Relaxed point defects in FeAlN2 (I-42d)

Each is one defect in a periodic cell, named by the atoms that it adds and removes. Nearby atoms may have rearranged, and its site needn't be the most stable one. Unless it was free, the lattice is the bulk crystal's, which may come from another functional.

One Al vacancy (Al23Fe24N48, net moment 3 μB), relaxed in r2SCAN:
95
Lattice="-6.6482 -6.6482 -4.3954 6.6482 -6.6482 -4.3954 17.7285 -17.7285 0" pbc="T T T"
Al 11.082 -24.374 -8.78
Al 2.223 -15.511 -8.776
N 16.574 -27.692 -7.714
N 14.462 -25.481 -7.691
N 12.141 -23.269 -7.684
N 10.019 -21.064 -7.705
N 5.573 -16.619 -7.693
N 3.301 -14.392 -7.708
N 1.155 -12.205 -7.682
N 7.909 -18.671 -7.582
Al 15.527 -26.595 -6.6
Al 19.943 -26.603 -6.586
Fe 13.303 -24.374 -6.59
Fe 17.744 -24.378 -6.584
Al 11.072 -22.161 -6.594
Fe 8.871 -19.953 -6.589
Fe 13.293 -19.943 -6.588
Al 6.644 -17.706 -6.592
Al 11.079 -17.735 -6.583
Fe 4.435 -15.497 -6.595
Fe 8.852 -15.509 -6.583
Al 2.23 -13.295 -6.586
Al 6.646 -13.296 -6.592
Fe 0.009 -11.073 -6.601
N 16.629 -25.535 -5.501
N 21.053 -25.541 -5.495
N 9.971 -23.224 -5.49
N 14.412 -23.216 -5.498
N 18.841 -23.237 -5.478
N 12.187 -21.108 -5.493
N 16.61 -21.087 -5.471
N 5.546 -18.776 -5.502
N 9.983 -18.795 -5.475
N 14.402 -18.783 -5.492
N 12.169 -16.67 -5.476
N 7.746 -16.642 -5.471
N 9.973 -14.365 -5.489
N 5.539 -14.349 -5.489
N 3.321 -12.226 -5.487
N 7.759 -12.238 -5.497
N -3.302 -9.928 -5.482
N 1.116 -9.929 -5.476
N 5.544 -9.923 -5.495
Fe 15.528 -24.371 -4.405
Al 13.294 -22.169 -4.392
Al 17.734 -22.155 -4.395
Fe 6.651 -19.936 -4.402
Fe 11.09 -19.946 -4.394
Fe 15.505 -19.936 -4.386
Al 8.866 -17.721 -4.403
Al 13.294 -17.721 -4.392
Fe 6.643 -15.496 -4.379
Fe 11.091 -15.497 -4.362
Al 4.422 -13.294 -4.392
Al 8.873 -13.29 -4.393
Fe -2.203 -11.088 -4.428
Fe 2.205 -11.093 -4.362
Fe 6.644 -11.086 -4.398
Al -0.002 -8.875 -4.394
Al 4.433 -8.866 -4.402
Fe 2.209 -6.667 -4.396
Fe 6.645 -6.654 -4.39
N 14.351 -21.058 -3.297
N 18.799 -21.046 -3.297
N 12.241 -18.839 -3.291
N 16.674 -18.837 -3.292
N 9.933 -16.597 -3.307
N 14.362 -16.618 -3.299
N 7.81 -14.391 -3.29
N 5.489 -12.189 -3.292
N 9.924 -12.167 -3.309
N 3.366 -9.992 -3.309
N 7.797 -9.985 -3.313
N 1.051 -7.763 -3.291
N 5.482 -7.753 -3.286
N -1.054 -5.536 -3.297
N 3.35 -5.547 -3.317
N 12.027 -14.557 -3.19
Al 17.734 -19.944 -2.195
Fe 15.51 -17.73 -2.197
Al 8.87 -15.493 -2.191
Al 13.295 -15.524 -2.202
Fe 11.068 -13.278 -2.191
Al 8.857 -11.077 -2.202
Fe 6.635 -8.875 -2.198
Al 4.415 -6.651 -2.197
Fe -2.216 -4.432 -2.198
Fe 2.216 -4.443 -2.206
N 7.91 -7.912 -1.205
N 5.378 -5.385 -1.205
N 18.846 -18.889 -1.093
N 14.389 -14.45 -1.112
N 9.955 -10.013 -1.082
Al 15.503 -15.513 -0.007
Fe 8.85 -8.852 -0.028
